Relaxed structures from a DFT study of Cu substituting for Al at the coincidence interface of Al3Sc(111) with O-terminated α-quartz SiO2(0001)

They can include metastable forms and reference structures, such as a clean host or a free molecule. Learned potentials proposed many of the starting structures, and made any amorphous part.

A periodic cell (Al59CuO48Sc20Si20), relaxed in r2SCAN with the first 24 atoms held:
148
Lattice="8.6688 5.0049 0 -8.6688 5.0049 0 -0.9895 0.6145 26.0755" pbc="T T T"
Si -1.861 3.516 21.544
Si -6.321 6.066 21.567
Si 2.376 6.011 21.687
Si -1.43 8.113 21.749
O 2.099 2.583 21.96
O -2.145 4.993 22.058
O 1.904 7.372 22.425
O -1.345 9.436 22.685
O -1.459 2.54 22.798
O 2.559 5.065 23.048
O -6.461 5.19 22.994
O -0.917 7.055 22.97
Al 2.22 3.282 23.623
Al -2.137 5.674 23.707
Al 2.312 8.431 23.849
Sc 6.624 5.895 24.072
Al -0.446 3.307 24.202
Sc 0.767 5.935 24.161
Al -0.732 8.459 24.285
Al -3.807 3.241 24.42
Al 3.835 5.717 24.376
Sc -4.898 5.806 24.434
Al -7.719 5.936 24.428
Al -3.647 8.241 24.405
Sc -1.058 3.611 0.388
Al 3.34 6.045 0.419
Sc 1.838 8.505 0.432
Al 0.363 1.083 0.502
Al 1.863 3.606 0.482
Al 0.388 6.058 0.492
Al -1.092 8.588 0.47
Sc 4.7 3.52 0.643
Al -3.941 3.567 0.634
Al -5.395 6.034 0.572
Al 6.204 6.039 0.566
Al -2.513 6.088 0.61
Al 0.396 4.402 2.842
Al 1.849 6.899 2.848
Al 0.404 9.42 2.847
Al -1.032 1.91 2.851
Sc 1.852 1.911 2.867
Al -5.386 4.392 2.88
Al -2.473 4.381 2.885
Al 3.275 4.411 2.878
Al 6.19 4.406 2.915
Al -3.926 6.888 2.924
Sc -1.033 6.919 2.866
Sc 4.732 6.883 2.897
Al -2.46 2.742 5.247
Al 0.417 2.748 5.229
Al 3.31 2.742 5.241
Al -6.808 5.247 5.207
Sc -3.91 5.232 5.241
Al -1.024 5.241 5.223
Sc 1.866 5.247 5.208
Al 4.757 5.238 5.247
Sc 7.644 5.247 5.234
Al -2.466 7.738 5.249
Al 0.423 7.749 5.204
Al 3.323 7.734 5.237
Al 0.432 6.094 7.545
Sc 1.882 8.597 7.52
Al 0.406 1.073 7.586
Al -3.89 3.59 7.621
Sc -1.007 3.61 7.597
Al 1.882 3.608 7.609
Sc 4.764 3.573 7.602
Al -5.342 6.073 7.564
Al -2.478 6.071 7.605
Al 3.351 6.088 7.594
Al 6.201 6.089 7.622
Al -1.027 8.608 7.597
Al 1.895 7.017 9.81
Al -1.021 1.892 9.904
Sc 1.885 1.912 9.899
Al -5.356 4.39 9.914
Al -3.913 6.833 9.92
Sc -0.949 6.893 9.92
Al 0.419 9.43 9.917
Al 0.426 4.399 9.997
Sc 4.756 6.913 10.046
Al 3.462 4.351 10.065
Al 6.249 4.413 10.123
Al -2.412 4.372 10.152
Cu 1.96 5.482 11.567
Al -6.932 5.292 12.089
Al -2.355 7.289 12.077
Sc -4.188 4.75 12.516
Al 2.092 3.196 12.558
Al 2.485 7.656 12.556
Sc -0.84 1.719 12.753
Al 0.08 6.391 12.791
O -8.357 5.157 13.337
O -3.404 6.557 13.312
O -4.618 2.895 13.466
O 0.51 3.119 13.498
O 6.184 6.38 13.706
O 1.092 7.73 13.829
O 3.222 3.113 13.905
O -0.676 5.42 14.05
Si 4.888 6.897 14.484
Si -4.358 7.152 14.506
Si 0.445 9.064 14.541
Si 0.148 4.208 14.68
O 3.882 5.755 15.036
O -4.995 5.757 15.093
O -0.988 8.616 15.113
O 1.433 4.781 15.455
O -3.438 7.829 15.633
O -0.722 3.267 15.656
O -7.367 4.782 15.71
O -3.329 2.784 15.763
Si 2.733 5.43 16.13
Si -6.013 5.442 16.322
Si -2.063 8.332 16.289
Si -2.022 3.218 16.595
O 2.322 6.834 16.852
O 6.31 4.714 17.056
O 3.253 4.367 17.239
O -2.307 4.693 17.159
O -6.233 6.813 17.157
O -5.386 4.317 17.282
O -1.507 7.221 17.322
O -1.656 2.155 17.754
Si 2.833 7.917 17.937
Si 2.818 3.078 18.113
Si -1.683 5.824 18.119
Si 6.931 5.624 18.235
O -0.231 5.36 18.643
O -0.29 10.02 18.594
O 4.127 7.309 18.673
O 1.52 3.438 18.996
O 1.656 8.232 19
O -4.614 7.736 19.099
O -2.714 5.962 19.344
O 5.962 5.611 19.538
Si 0.469 4.399 19.746
Si 0.584 9.217 19.69
Si 4.856 6.713 19.975
Si -3.77 6.848 20.165
O -0.633 3.488 20.477
O -0.386 8.234 20.537
O -7.361 5.354 20.566
O -3.164 2.899 20.816
O 1.189 5.386 20.815
O 3.755 5.977 20.893
O -4.809 5.903 20.981
O -2.905 7.79 21.179

A periodic cell (Al59CuO48Sc20Si20), relaxed in r2SCAN with the first 24 atoms held:
148
Lattice="8.6688 5.0049 0 -8.6688 5.0049 0 -0.9895 0.6145 26.0755" pbc="T T T"
Si -1.861 3.516 21.544
Si -6.321 6.066 21.567
Si 2.376 6.011 21.687
Si -1.43 8.113 21.749
O 2.099 2.583 21.96
O -2.145 4.993 22.058
O 1.904 7.372 22.425
O -1.345 9.436 22.685
O -1.459 2.54 22.798
O 2.559 5.065 23.048
O -6.461 5.19 22.994
O -0.917 7.055 22.97
Al 2.22 3.282 23.623
Al -2.137 5.674 23.707
Al 2.312 8.431 23.849
Sc 6.624 5.895 24.072
Al -0.446 3.307 24.202
Sc 0.767 5.935 24.161
Al -0.732 8.459 24.285
Al -3.807 3.241 24.42
Al 3.835 5.717 24.376
Sc -4.898 5.806 24.434
Al -7.719 5.936 24.428
Al -3.647 8.241 24.405
Sc -1.086 3.603 0.402
Al 3.313 6.037 0.43
Sc 1.807 8.493 0.45
Al 0.335 1.07 0.516
Al 1.828 3.601 0.506
Al 0.353 6.049 0.503
Al -1.119 8.578 0.484
Al -3.973 3.548 0.642
Al -5.422 6.02 0.588
Al 6.171 6.031 0.581
Al -2.546 6.078 0.627
Sc 4.666 3.512 0.656
Al -1.086 1.892 2.878
Sc 1.796 1.887 2.889
Al -5.446 4.367 2.91
Al -2.525 4.36 2.912
Al 0.339 4.382 2.876
Al 3.216 4.392 2.91
Al 6.131 4.385 2.945
Al -3.982 6.869 2.949
Sc -1.089 6.902 2.892
Al 1.792 6.879 2.885
Sc 4.676 6.862 2.921
Al 0.352 9.397 2.882
Al -2.54 2.711 5.28
Al 0.338 2.72 5.265
Al 3.227 2.716 5.267
Al -6.887 5.215 5.252
Sc -3.992 5.201 5.276
Al -1.103 5.213 5.266
Sc 1.787 5.225 5.274
Al 4.677 5.215 5.297
Sc 7.566 5.222 5.265
Al -2.544 7.712 5.29
Al 0.346 7.724 5.253
Al 3.236 7.709 5.282
Al 0.31 1.024 7.622
Al 1.767 3.574 7.632
Al -5.454 6.042 7.594
Al -2.583 6.023 7.633
Al 0.321 6.045 7.627
Sc 1.776 8.533 7.625
Al -1.124 8.564 7.637
Al -4.004 3.543 7.652
Sc -1.118 3.541 7.656
Sc 4.647 3.537 7.663
Al 3.224 6.041 7.682
Al 6.088 6.031 7.671
Cu 6.285 4.441 9.793
Sc 1.779 1.934 9.892
Al -5.504 4.398 9.947
Sc -1.115 6.837 9.924
Al -1.166 1.76 10.021
Al -3.993 6.831 9.969
Sc 4.614 6.961 10.02
Al 0.275 9.374 9.987
Al 0.334 4.391 10.105
Al -2.46 4.297 10.205
Al 3.316 4.411 10.235
Al 1.729 6.806 10.183
Al 5.433 5.089 12.049
Al -7.079 5.426 12.09
Al -2.554 7.652 12.103
Al 2.265 3.024 12.447
Sc -4.212 4.92 12.444
Al 2.431 7.998 12.43
Al -0.097 6.764 12.556
Sc -0.859 2.056 12.849
O 0.696 3.423 13.287
O -8.5 5.37 13.401
O -3.369 6.576 13.356
O -4.729 3.031 13.465
O 5.876 6.255 13.484
O 1.035 7.901 13.694
O 3.227 3.133 13.925
O -0.487 5.671 13.869
Si 4.691 6.931 14.402
Si 0.182 4.388 14.496
Si -4.336 7.175 14.525
Si 0.392 9.187 14.508
O 3.648 5.819 14.945
O -0.931 3.313 15.099
O -4.986 5.792 15.117
O -0.992 8.66 15.128
O 1.274 4.77 15.606
O -3.346 2.676 15.688
O -7.38 4.84 15.683
O -3.451 7.863 15.672
Si 2.625 5.455 16.159
Si -6.028 5.479 16.315
Si -2.059 8.342 16.299
Si -1.978 3.196 16.36
O 2.269 6.859 16.895
O -2.16 4.656 16.996
O 6.305 4.714 17.076
O 3.238 4.395 17.217
O -6.257 6.841 17.161
O -5.408 4.337 17.259
O -1.494 7.205 17.296
O -1.448 2.137 17.461
Si 2.821 7.954 17.95
Si 2.817 3.103 18.108
Si -1.679 5.788 18.056
Si 7 5.687 18.155
O 4.145 7.367 18.645
O -0.253 10.04 18.561
O -0.25 5.366 18.661
O 1.526 3.469 18.997
O 1.676 8.263 19.038
O -4.603 7.758 19.074
O -2.795 5.887 19.215
O 6.042 5.785 19.459
Si 0.58 9.245 19.697
Si 0.459 4.404 19.756
Si 4.853 6.766 19.958
Si -3.77 6.816 20.11
O -0.651 3.473 20.454
O -0.39 8.261 20.532
O -7.39 5.387 20.576
O -3.198 2.932 20.846
O 1.172 5.384 20.833
O 3.74 5.987 20.839
O -4.824 5.898 20.937
O -2.868 7.735 21.112

A periodic cell (Al59CuO48Sc20Si20), relaxed in r2SCAN with the first 24 atoms held:
148
Lattice="8.6688 5.0049 0 -8.6688 5.0049 0 -0.9895 0.6145 26.0755" pbc="T T T"
Si -1.861 3.516 21.544
Si -6.321 6.066 21.567
Si 2.376 6.011 21.687
Si -1.43 8.113 21.749
O 2.099 2.583 21.96
O -2.145 4.993 22.058
O 1.904 7.372 22.425
O -1.345 9.436 22.685
O -1.459 2.54 22.798
O 2.559 5.065 23.048
O -6.461 5.19 22.994
O -0.917 7.055 22.97
Al 2.22 3.282 23.623
Al -2.137 5.674 23.707
Al 2.312 8.431 23.849
Sc 6.624 5.895 24.072
Al -0.446 3.307 24.202
Sc 0.767 5.935 24.161
Al -0.732 8.459 24.285
Al -3.807 3.241 24.42
Al 3.835 5.717 24.376
Sc -4.898 5.806 24.434
Al -7.719 5.936 24.428
Al -3.647 8.241 24.405
Sc -1.068 3.616 0.393
Al 3.331 6.048 0.425
Sc 1.826 8.505 0.447
Al 0.354 1.085 0.511
Al 1.85 3.611 0.498
Al 0.374 6.061 0.501
Al -1.102 8.589 0.479
Al -3.952 3.566 0.643
Al -5.406 6.035 0.581
Al 6.19 6.042 0.575
Al -2.525 6.09 0.62
Sc 4.689 3.525 0.657
Al -1.052 1.915 2.863
Sc 1.832 1.909 2.883
Al -5.412 4.389 2.907
Al -2.492 4.384 2.904
Al 0.372 4.404 2.865
Al 3.249 4.412 2.902
Al 6.164 4.407 2.936
Al -3.949 6.887 2.943
Sc -1.054 6.925 2.881
Al 1.827 6.901 2.874
Sc 4.71 6.883 2.913
Al 0.388 9.418 2.872
Al 0.389 2.752 5.25
Al -6.838 5.246 5.247
Al -1.053 5.251 5.249
Sc 7.615 5.257 5.243
Al 0.397 7.758 5.24
Al -2.489 2.746 5.256
Al 3.28 2.749 5.261
Sc -3.942 5.23 5.271
Al 4.724 5.246 5.288
Sc 1.834 5.261 5.259
Al -2.497 7.744 5.278
Al 3.285 7.74 5.278
Al 0.357 1.06 7.609
Al -3.942 3.564 7.646
Sc -1.052 3.596 7.616
Al 1.825 3.618 7.598
Al -5.392 6.069 7.589
Al -2.533 6.059 7.634
Al 0.385 6.088 7.617
Al 6.161 6.086 7.622
Al -1.044 8.596 7.59
Sc 1.833 8.575 7.628
Sc 4.705 3.576 7.67
Al 3.279 6.079 7.676
Sc 1.852 1.989 9.847
Al 6.32 4.473 9.921
Sc -1.059 6.914 9.912
Al -1.023 1.907 9.962
Al -5.406 4.4 9.956
Al -3.946 6.84 9.992
Sc 4.735 6.927 10.028
Al 0.413 4.457 10.06
Al 0.411 9.439 10.094
Al -2.409 4.35 10.168
Al 3.264 4.45 10.246
Al 1.807 6.865 10.162
Cu -6.661 5.495 11.843
Al 5.147 4.966 12.249
Al -2.498 7.639 12.159
Al 2.383 8.188 12.39
Al 2.271 2.836 12.527
Sc -4.106 4.916 12.465
Al -0.023 6.792 12.526
Sc -0.898 1.933 12.857
O 0.702 3.256 13.335
O 5.694 6.271 13.449
O -3.295 6.55 13.412
O -4.802 3.118 13.484
O -8.938 5.31 13.566
O 1.025 7.988 13.616
O -0.338 5.614 13.763
O 3.277 3.115 13.961
Si 4.578 6.984 14.413
Si 0.193 4.311 14.469
Si 0.309 9.179 14.522
Si -4.293 7.144 14.565
O 3.53 5.866 14.942
O -1.025 3.343 15.048
O -4.956 5.762 15.13
O -0.882 8.395 15.273
O 1.232 4.68 15.64
O -7.394 4.882 15.614
O -3.407 2.679 15.699
O -3.429 7.824 15.728
Si 2.565 5.419 16.179
Si -2.026 3.211 16.341
Si -6.046 5.459 16.288
Si -2.04 8.287 16.376
O -2.193 4.671 16.99
O 6.347 4.731 17.024
O 2.193 6.798 16.953
O -5.463 4.286 17.218
O 3.241 4.365 17.208
O -6.256 6.811 17.159
O -1.467 2.161 17.438
O -1.573 7.215 17.483
Si 2.779 7.926 17.953
Si 2.834 3.068 18.103
Si -1.704 5.738 18.113
Si 7 5.704 18.127
O 4.117 7.366 18.646
O -0.255 10.069 18.559
O -0.256 5.302 18.659
O 1.56 3.443 19.019
O -4.574 7.704 19.054
O 1.659 8.27 19.054
O -2.805 5.775 19.291
O 6.026 5.785 19.422
Si 0.568 9.263 19.696
Si 0.478 4.372 19.764
Si 4.846 6.766 19.946
Si -3.761 6.778 20.122
O -0.631 3.453 20.477
O -0.398 8.277 20.531
O -7.396 5.399 20.578
O -3.189 2.926 20.834
O 1.178 5.38 20.827
O 3.746 5.988 20.846
O -4.824 5.885 20.961
O -2.863 7.72 21.109

A periodic cell (Al59CuO48Sc20Si20), relaxed in r2SCAN with the first 24 atoms held:
148
Lattice="8.6688 5.0049 0 -8.6688 5.0049 0 -0.9895 0.6145 26.0755" pbc="T T T"
Si -1.861 3.516 21.544
Si -6.321 6.066 21.567
Si 2.376 6.011 21.687
Si -1.43 8.113 21.749
O 2.099 2.583 21.96
O -2.145 4.993 22.058
O 1.904 7.372 22.425
O -1.345 9.436 22.685
O -1.459 2.54 22.798
O 2.559 5.065 23.048
O -6.461 5.19 22.994
O -0.917 7.055 22.97
Al 2.22 3.282 23.623
Al -2.137 5.674 23.707
Al 2.312 8.431 23.849
Sc 6.624 5.895 24.072
Al -0.446 3.307 24.202
Sc 0.767 5.935 24.161
Al -0.732 8.459 24.285
Al -3.807 3.241 24.42
Al 3.835 5.717 24.376
Sc -4.898 5.806 24.434
Al -7.719 5.936 24.428
Al -3.647 8.241 24.405
Sc -1.072 3.608 0.395
Al 3.327 6.039 0.43
Sc 1.823 8.497 0.448
Al 0.351 1.075 0.515
Al 1.845 3.602 0.504
Al 0.37 6.051 0.503
Al -1.106 8.582 0.481
Al -3.956 3.557 0.646
Al -5.411 6.026 0.586
Al 6.186 6.034 0.579
Al -2.531 6.082 0.624
Sc 4.683 3.516 0.66
Al -1.059 1.898 2.869
Sc 1.823 1.893 2.894
Al -5.419 4.373 2.914
Al -2.501 4.37 2.909
Al 0.367 4.391 2.871
Al 3.243 4.396 2.911
Al 6.157 4.391 2.941
Sc -1.062 6.909 2.883
Al 1.821 6.886 2.882
Sc 4.704 6.867 2.921
Al 0.381 9.402 2.876
Al -3.956 6.874 2.951
Sc 7.607 5.234 5.245
Al 0.386 7.734 5.241
Al -2.503 2.724 5.268
Al 0.379 2.728 5.262
Al 3.272 2.729 5.275
Al -6.851 5.224 5.257
Sc -3.953 5.207 5.287
Al -1.064 5.236 5.252
Sc 1.823 5.234 5.274
Al 4.717 5.225 5.304
Al -2.51 7.724 5.283
Al 3.273 7.717 5.284
Al 0.317 1.05 7.64
Sc -1.066 3.584 7.606
Al 1.811 3.583 7.632
Al -5.41 6.045 7.601
Al -2.537 6.04 7.635
Al 0.365 6.06 7.63
Sc 1.816 8.543 7.626
Al -1.063 8.563 7.583
Al -3.955 3.547 7.675
Sc 4.704 3.557 7.697
Al 3.269 6.054 7.679
Al 6.158 6.085 7.653
Cu -1.087 1.85 9.793
Sc 1.844 1.921 9.884
Al 6.347 4.553 9.945
Sc -1.087 6.885 9.927
Al -5.445 4.368 9.955
Al -3.958 6.781 9.987
Al 0.349 9.455 9.975
Al 0.371 4.367 10.07
Sc 4.663 6.906 10.05
Al -2.365 4.21 10.239
Al 3.25 4.409 10.229
Al 1.753 6.818 10.184
Al -7.009 5.412 12.1
Al -2.553 7.623 12.139
Al 5.162 4.977 12.238
Al 2.227 3.006 12.449
Sc -0.859 1.95 12.464
Sc -4.154 4.866 12.456
Al 2.449 7.975 12.457
Al -0.091 6.752 12.575
O 0.609 3.339 13.229
O -8.503 5.35 13.332
O 5.86 6.257 13.42
O -3.376 6.539 13.374
O -4.723 3.039 13.502
O 1.03 7.893 13.694
O -0.503 5.613 13.832
O 3.186 3.091 13.93
Si 4.741 6.943 14.41
Si 0.171 4.327 14.462
Si -4.354 7.155 14.529
Si 0.373 9.203 14.475
O 3.725 5.803 14.951
O -4.987 5.781 15.146
O -1.009 8.666 15.098
O -0.853 3.327 15.24
O 1.343 4.768 15.471
O -3.293 2.677 15.688
O -7.403 4.859 15.652
O -3.464 7.88 15.651
Si 2.651 5.432 16.119
Si -6.053 5.465 16.319
Si -2.067 8.349 16.28
Si -1.953 3.204 16.416
O 2.274 6.824 16.873
O -2.214 4.654 17.051
O 6.311 4.719 17.067
O -5.444 4.304 17.246
O 3.226 4.365 17.191
O -6.275 6.814 17.186
O -1.506 7.204 17.273
O -1.469 2.144 17.537
Si 2.809 7.917 17.938
Si 2.804 3.093 18.106
Si -1.69 5.803 18.063
Si 6.994 5.672 18.173
O 4.136 7.342 18.642
O -0.257 10.021 18.568
O -0.254 5.378 18.656
O 1.517 3.477 18.992
O 1.665 8.227 19.031
O -4.617 7.767 19.083
O -2.782 5.925 19.24
O 6.027 5.746 19.475
Si 0.586 9.225 19.695
Si 0.454 4.414 19.751
Si 4.853 6.754 19.956
Si -3.776 6.837 20.122
O -0.648 3.482 20.459
O -0.388 8.249 20.536
O -7.373 5.367 20.57
O -3.19 2.926 20.833
O 1.172 5.389 20.83
O -4.819 5.906 20.949
O 3.744 5.986 20.85
O -2.88 7.757 21.13

A periodic cell (Al59CuO48Sc20Si20), relaxed in r2SCAN with the first 24 atoms held:
148
Lattice="8.6688 5.0049 0 -8.6688 5.0049 0 -0.9895 0.6145 26.0755" pbc="T T T"
Si -1.861 3.516 21.544
Si -6.321 6.066 21.567
Si 2.376 6.011 21.687
Si -1.43 8.113 21.749
O 2.099 2.583 21.96
O -2.145 4.993 22.058
O 1.904 7.372 22.425
O -1.345 9.436 22.685
O -1.459 2.54 22.798
O 2.559 5.065 23.048
O -6.461 5.19 22.994
O -0.917 7.055 22.97
Al 2.22 3.282 23.623
Al -2.137 5.674 23.707
Al 2.312 8.431 23.849
Sc 6.624 5.895 24.072
Al -0.446 3.307 24.202
Sc 0.767 5.935 24.161
Al -0.732 8.459 24.285
Al -3.807 3.241 24.42
Al 3.835 5.717 24.376
Sc -4.898 5.806 24.434
Al -7.719 5.936 24.428
Al -3.647 8.241 24.405
Sc -1.064 3.607 0.4
Al 3.333 6.039 0.429
Sc 1.831 8.496 0.446
Al 0.358 1.076 0.516
Al 1.854 3.6 0.5
Al 0.378 6.051 0.503
Al -1.098 8.581 0.483
Al -3.948 3.558 0.646
Al -5.403 6.026 0.586
Al 6.194 6.034 0.578
Al -2.521 6.082 0.622
Sc 4.692 3.516 0.66
Al -1.045 1.901 2.874
Sc 1.837 1.895 2.893
Al -5.404 4.376 2.909
Al -2.484 4.369 2.91
Al 0.378 4.388 2.874
Al 3.256 4.397 2.91
Al 6.172 4.394 2.942
Sc -1.049 6.91 2.888
Al 1.835 6.884 2.877
Sc 4.719 6.869 2.917
Al 0.393 9.404 2.876
Al -3.942 6.874 2.95
Al 0.4 7.733 5.242
Al -2.477 2.726 5.271
Al 0.398 2.73 5.269
Al 3.29 2.729 5.272
Al -6.828 5.227 5.251
Sc -3.929 5.209 5.28
Al -1.042 5.221 5.261
Sc 1.843 5.238 5.27
Al 4.736 5.225 5.297
Sc 7.627 5.237 5.254
Al -2.488 7.726 5.289
Al 3.304 7.714 5.275
Al 0.382 1.023 7.631
Al 1.838 3.593 7.615
Al -5.377 6.04 7.591
Al -2.505 6.043 7.636
Al 0.391 6.054 7.629
Al 6.171 6.062 7.637
Sc 1.85 8.534 7.585
Al -1.016 8.579 7.625
Al -3.933 3.547 7.673
Sc -1.044 3.557 7.661
Sc 4.72 3.558 7.685
Al 3.299 6.061 7.68
Cu 0.394 9.43 9.763
Sc 1.907 1.969 9.864
Al -5.518 4.356 9.941
Al 6.416 4.444 9.931
Sc -1.054 6.865 9.932
Al -0.946 1.804 10.015
Al -3.933 6.778 9.967
Sc 4.752 6.91 10.043
Al 0.429 4.429 10.09
Al 1.781 6.882 10.147
Al 3.289 4.442 10.225
Al -2.37 4.294 10.269
Al -7.31 5.33 11.898
Al -2.546 7.611 12.136
Al 5.18 4.984 12.222
Sc -4.298 4.938 12.417
Al 2.397 7.994 12.436
Al 2.199 2.926 12.452
Al -0.079 6.729 12.563
Sc -1.006 2.012 12.868
O 0.636 3.302 13.311
O -8.618 5.309 13.314
O -3.383 6.534 13.373
O -4.796 3.076 13.517
O 5.745 6.234 13.525
O 1.011 7.89 13.713
O 3.189 3.094 13.912
O -0.458 5.614 13.851
Si 4.588 6.952 14.447
Si 0.143 4.31 14.495
Si -4.363 7.151 14.523
Si 0.329 9.184 14.472
O 3.531 5.832 14.95
O -1.03 3.284 15.076
O -5.034 5.773 15.1
O -1.04 8.642 15.113
O 1.213 4.675 15.638
O -7.463 4.903 15.624
O -3.423 2.647 15.744
O -3.49 7.842 15.678
Si 2.548 5.408 16.179
Si -6.089 5.461 16.286
Si -2.091 8.319 16.296
Si -2.035 3.172 16.372
O -2.19 4.633 17.011
O 2.186 6.787 16.954
O 6.286 4.687 17.084
O -5.493 4.272 17.185
O 3.221 4.353 17.202
O -6.276 6.8 17.178
O -1.513 7.178 17.282
O -1.468 2.115 17.452
Si 2.78 7.916 17.949
Si 2.806 3.071 18.11
Si -1.689 5.769 18.057
Si 6.985 5.667 18.153
O 4.128 7.368 18.635
O -0.263 10.031 18.559
O -0.256 5.35 18.654
O 1.522 3.453 19.002
O -4.606 7.739 19.071
O 1.674 8.264 19.062
O -2.794 5.877 19.225
O 6.027 5.78 19.455
Si 0.574 9.249 19.703
Si 0.46 4.397 19.756
Si 4.845 6.772 19.949
Si -3.77 6.809 20.115
O -0.648 3.47 20.458
O -0.394 8.261 20.532
O -7.397 5.397 20.577
O -3.195 2.937 20.832
O 1.176 5.384 20.825
O 3.739 5.993 20.838
O -4.824 5.891 20.94
O -2.869 7.734 21.112

A periodic cell (Al59CuO48Sc20Si20), relaxed in r2SCAN with the first 24 atoms held:
148
Lattice="8.6688 5.0049 0 -8.6688 5.0049 0 -0.9895 0.6145 26.0755" pbc="T T T"
Si -1.861 3.516 21.544
Si -6.321 6.066 21.567
Si 2.376 6.011 21.687
Si -1.43 8.113 21.749
O 2.099 2.583 21.96
O -2.145 4.993 22.058
O 1.904 7.372 22.425
O -1.345 9.436 22.685
O -1.459 2.54 22.798
O 2.559 5.065 23.048
O -6.461 5.19 22.994
O -0.917 7.055 22.97
Al 2.22 3.282 23.623
Al -2.137 5.674 23.707
Al 2.312 8.431 23.849
Sc 6.624 5.895 24.072
Al -0.446 3.307 24.202
Sc 0.767 5.935 24.161
Al -0.732 8.459 24.285
Al -3.807 3.241 24.42
Al 3.835 5.717 24.376
Sc -4.898 5.806 24.434
Al -7.719 5.936 24.428
Al -3.647 8.241 24.405
Sc -1.075 3.613 0.4
Al 3.322 6.047 0.433
Sc 1.818 8.504 0.447
Al 0.346 1.082 0.516
Al 1.84 3.612 0.508
Al 0.366 6.06 0.507
Al -1.111 8.588 0.484
Al -3.961 3.562 0.649
Al -5.415 6.033 0.587
Al 6.18 6.041 0.583
Al -2.535 6.089 0.626
Sc 4.678 3.523 0.664
Al -1.069 1.912 2.874
Sc 1.814 1.91 2.892
Al -5.429 4.387 2.916
Al -2.506 4.382 2.917
Al 0.356 4.403 2.88
Al 3.233 4.412 2.917
Sc -1.072 6.921 2.893
Al 1.811 6.898 2.885
Sc 4.694 6.881 2.929
Al 0.369 9.418 2.88
Al 6.146 4.404 2.951
Al -3.965 6.885 2.953
Al 0.374 7.755 5.245
Al -2.509 2.748 5.277
Al 0.363 2.755 5.268
Al 3.257 2.75 5.281
Sc -3.968 5.225 5.288
Al 4.698 5.245 5.315
Al -6.863 5.251 5.25
Al -1.073 5.252 5.273
Sc 1.814 5.262 5.292
Sc 7.591 5.257 5.264
Al -2.529 7.743 5.287
Al 3.266 7.735 5.294
Al 0.332 1.062 7.632
Sc -1.081 3.601 7.648
Al 1.793 3.602 7.631
Al -5.424 6.071 7.605
Al -2.567 6.057 7.641
Al -1.078 8.58 7.587
Sc 1.803 8.582 7.586
Al -3.977 3.56 7.681
Sc 4.668 3.581 7.695
Al 0.392 6.09 7.68
Al 6.122 6.089 7.656
Al 3.201 6.084 7.789
Sc 1.825 1.965 9.897
Al 6.292 4.468 9.937
Sc -1.114 6.906 9.906
Al -1.041 1.918 10.008
Al -5.496 4.336 9.952
Al -3.991 6.835 9.999
Al 0.39 9.342 9.963
Al 0.403 4.513 10.09
Sc 4.727 6.94 10.084
Al -2.427 4.349 10.21
Cu 1.706 6.831 10.235
Al 3.178 4.531 10.282
Al -7.075 5.425 12.082
Al -2.519 7.601 12.155
Al 5.149 4.951 12.258
Al 2.431 7.944 12.304
Al 2.272 2.992 12.481
Sc -4.242 4.895 12.454
Al -0.043 6.7 12.464
Sc -0.928 1.975 12.869
O 0.681 3.311 13.316
O -4.775 3.028 13.45
O -8.52 5.317 13.368
O -3.357 6.519 13.384
O 5.781 6.217 13.516
O 1.051 7.861 13.613
O -0.444 5.615 13.783
O 3.234 3.104 13.964
Si 4.614 6.943 14.422
Si 0.157 4.334 14.472
Si -4.324 7.135 14.545
Si 0.402 9.121 14.458
O 3.567 5.828 14.95
O -1.01 3.305 15.062
O -4.983 5.755 15.129
O -0.971 8.583 15.101
O 1.214 4.724 15.618
O -7.379 4.791 15.635
O -3.409 2.68 15.705
O -3.434 7.822 15.689
Si 2.564 5.419 16.168
Si -6.048 5.435 16.303
Si -2.033 8.31 16.289
Si -2.023 3.193 16.351
O 2.213 6.807 16.935
O -2.177 4.654 16.993
O 6.339 4.699 17.04
O -5.437 4.288 17.245
O 3.213 4.348 17.192
O -6.282 6.792 17.161
O -1.472 7.191 17.31
O -1.472 2.132 17.44
Si 2.794 7.918 17.958
Si 2.806 3.061 18.098
Si 6.999 5.678 18.135
Si -1.673 5.772 18.059
O 4.127 7.341 18.644
O -0.25 10.049 18.556
O -0.244 5.332 18.651
O 1.531 3.438 19.004
O -4.6 7.727 19.053
O 1.668 8.257 19.056
O -2.781 5.873 19.226
O 6.032 5.766 19.434
Si 0.575 9.251 19.698
Si 0.469 4.386 19.756
Si 4.854 6.754 19.952
Si -3.766 6.806 20.108
O -0.642 3.467 20.465
O -0.397 8.267 20.529
O -7.393 5.392 20.577
O -3.186 2.924 20.827
O 1.183 5.381 20.82
O -4.824 5.894 20.938
O 3.749 5.984 20.851
O -2.869 7.733 21.108
